Relaxed surfaces of Ce3AlN (Pm-3m)

Miller indices refer to the conventional cell with roughly a = 4.9 Å. A slab's termination, or an adsorbate's site, needn't be the most stable one. Unless it was free, the lattice is the bulk crystal's, which may come from another functional.

A (100) slab (6 Al, 18 Ce and 6 N atoms, net moment 1.2 μB), relaxed in r2SCAN with the first 10 atoms held:
30
Lattice="6.9637 0 0 0 6.9843 0 0 0 27.9083" pbc="T T F"
Ce 0 3.451 12.721
Al 3.482 3.451 12.721
Al 0 6.943 12.721
Ce 3.482 6.943 12.721
Ce 1.741 1.695 15.187
Ce 5.223 1.695 15.187
N 0 3.441 15.187
Ce 1.741 5.187 15.187
Ce 5.223 5.187 15.187
N 3.482 6.933 15.187
Ce 0 3.473 7.82
Ce 3.482 6.969 7.817
Al 3.482 3.465 8.226
Al 0 6.957 8.226
N 0 3.467 10.143
N 3.482 6.958 10.149
Ce 1.744 1.718 10.3
Ce 5.22 1.718 10.3
Ce 1.74 5.211 10.3
Ce 5.224 5.211 10.3
Ce 0 3.424 17.622
Ce 3.482 6.927 17.625
Al 3.482 3.433 17.744
Al 0 6.916 17.745
Ce 1.737 1.676 20.143
Ce 5.227 1.676 20.143
N 0 3.423 20.063
Ce 1.743 5.165 20.116
Ce 5.221 5.165 20.116
N 3.482 6.914 20.062

A (111) slab (8 Al, 24 Ce and 8 N atoms, net moment 0.2 μB), relaxed in r2SCAN:
40
Lattice="6.9843 0 0 0.0413 12.0733 0 0 0 26.9572" pbc="T T F"
N 3.516 10.064 8.366
Ce 3.52 7.96 8.944
Ce 1.74 11.144 9.019
Ce 5.295 11.099 9.07
Ce 5.278 4.857 9.298
Ce 1.797 4.965 9.27
Ce 6.874 2.125 9.365
Al 0.049 7.959 9.42
Al 3.471 2.047 9.511
N 6.964 0.095 10.603
N 3.526 5.949 10.556
Ce 1.799 7.041 12.027
Ce 5.235 7.045 12.005
Al 3.514 10.06 12.027
Ce 7.016 10.078 12.003
Ce 1.726 0.985 12.112
Ce 5.208 0.971 12.132
Al 6.988 4.017 12.051
Ce 3.492 4.009 12.16
N 0.028 8.055 13.406
N 3.471 1.989 13.564
Ce 6.983 6.033 14.811
Ce 5.274 9.072 14.839
Ce 1.691 2.998 14.943
Al 3.495 6.027 14.922
Ce 1.771 9.054 14.862
Al 7.007 12.053 14.943
Ce 5.244 2.994 14.971
Ce 3.503 12.035 14.965
N 6.944 4.09 16.418
N 3.517 9.942 16.369
Al 3.445 2.086 17.547
Al 7.001 8.003 17.46
Ce 3.616 7.915 17.611
Ce 1.719 5.094 17.671
Ce 5.201 5.193 17.67
Ce 1.795 10.97 17.949
Ce 5.225 11.027 17.894
Ce 6.959 2.092 18.042
N 7.008 12.057 18.602

A (110) slab (6 Al, 18 Ce and 6 N atoms, net moment 6 μB), relaxed in r2SCAN:
30
Lattice="6.9843 0 0 0.0413 9.8627 0 0 0 26.0255" pbc="T T F"
Ce 4.941 2.456 8.042
Ce 4.955 7.373 8.054
N 6.713 2.473 9.403
Ce 0.204 4.923 9.359
N 6.724 7.392 9.414
Ce 0.214 9.861 9.383
Al 3.675 0 9.79
Al 3.701 4.924 9.786
Ce 1.808 2.48 11.193
Ce 1.852 7.405 11.18
Ce 5.372 2.468 11.428
Ce 5.424 7.397 11.453
Al 0.126 0.012 13.013
Ce 3.472 0.011 13.013
N 3.452 2.473 13.013
Al 0.152 4.922 13.013
Ce 3.505 4.932 13.013
N 3.474 7.404 13.013
Ce 5.372 2.468 14.597
Ce 5.424 7.397 14.572
Ce 1.808 2.48 14.833
Ce 1.852 7.405 14.845
Al 3.675 0 16.236
Al 3.701 4.924 16.239
N 6.713 2.473 16.623
N 6.724 7.392 16.612
Ce 0.214 9.861 16.642
Ce 0.204 4.923 16.667
Ce 4.941 2.456 17.983
Ce 4.955 7.373 17.971

A (221) slab (14 Al, 42 Ce and 14 N atoms), relaxed in r2SCAN:
70
Lattice="6.9843 0 0 0.0825 20.9185 0 0 0 27.0714" pbc="T T F"
Ce 3.515 0.402 7.58
Al 0.105 20.766 8.199
Ce 1.868 18.097 8.719
Ce 5.287 18.118 8.675
N 3.504 2.197 8.774
Ce 1.739 7.611 8.775
Ce 5.314 7.648 8.799
N 7.035 12.914 9.145
Ce 3.534 4.556 9.18
Ce 0.072 15.099 9.248
Al 0.025 4.899 9.609
Al 3.55 15.237 9.627
Ce 1.831 11.978 9.971
Ce 5.233 12.014 9.967
N 3.526 6.947 10.126
N 7.047 17.466 10.19
Ce 1.714 1.782 10.292
Ce 5.28 1.769 10.312
Al 0.039 9.227 11.119
Al 3.579 19.773 11.09
Ce 0.086 19.763 11.212
Ce 3.543 9.202 11.307
N 3.548 11.622 11.81
Ce 1.812 6.345 11.907
Ce 5.236 6.344 11.913
Ce 1.802 16.879 11.926
Ce 5.31 16.878 11.901
N 0.016 1.173 11.967
Ce 3.546 13.927 12.599
Al 0.062 13.953 12.631
Ce 0.019 3.502 12.74
Al 3.513 3.502 12.665
N 0.031 5.817 13.538
Ce 1.797 11.068 13.487
Ce 5.286 11.072 13.493
N 3.564 16.276 13.538
Ce 1.759 0.562 13.583
Ce 5.249 0.565 13.588
Ce 0.043 8.132 14.336
Al 3.533 8.131 14.411
Al 0.083 18.599 14.445
Ce 3.583 18.624 14.477
N 0.046 10.461 15.109
Ce 5.327 15.673 15.15
Ce 1.81 5.29 15.162
Ce 5.234 5.288 15.169
Ce 1.818 15.674 15.175
N 3.498 0.011 15.266
Ce 3.503 2.432 15.769
Ce 0.058 12.789 15.864
Al 0.023 2.406 15.957
Al 3.55 12.78 15.986
Ce 1.766 9.864 16.764
Ce 5.332 9.851 16.783
N 0.082 15.086 16.885
N 3.52 4.687 16.95
Ce 1.895 20.536 17.109
Ce 5.297 20.575 17.105
Al 3.579 17.314 17.449
Al 0.036 6.734 17.467
Ce 0.071 17.452 17.828
Ce 3.512 7.077 17.896
N 0.093 19.637 17.932
Ce 1.732 3.985 18.277
Ce 5.307 4.023 18.301
N 3.542 9.436 18.302
Ce 1.841 14.434 18.401
Ce 5.261 14.455 18.357
Al 7.024 11.786 18.877
Ce 3.531 11.232 19.495
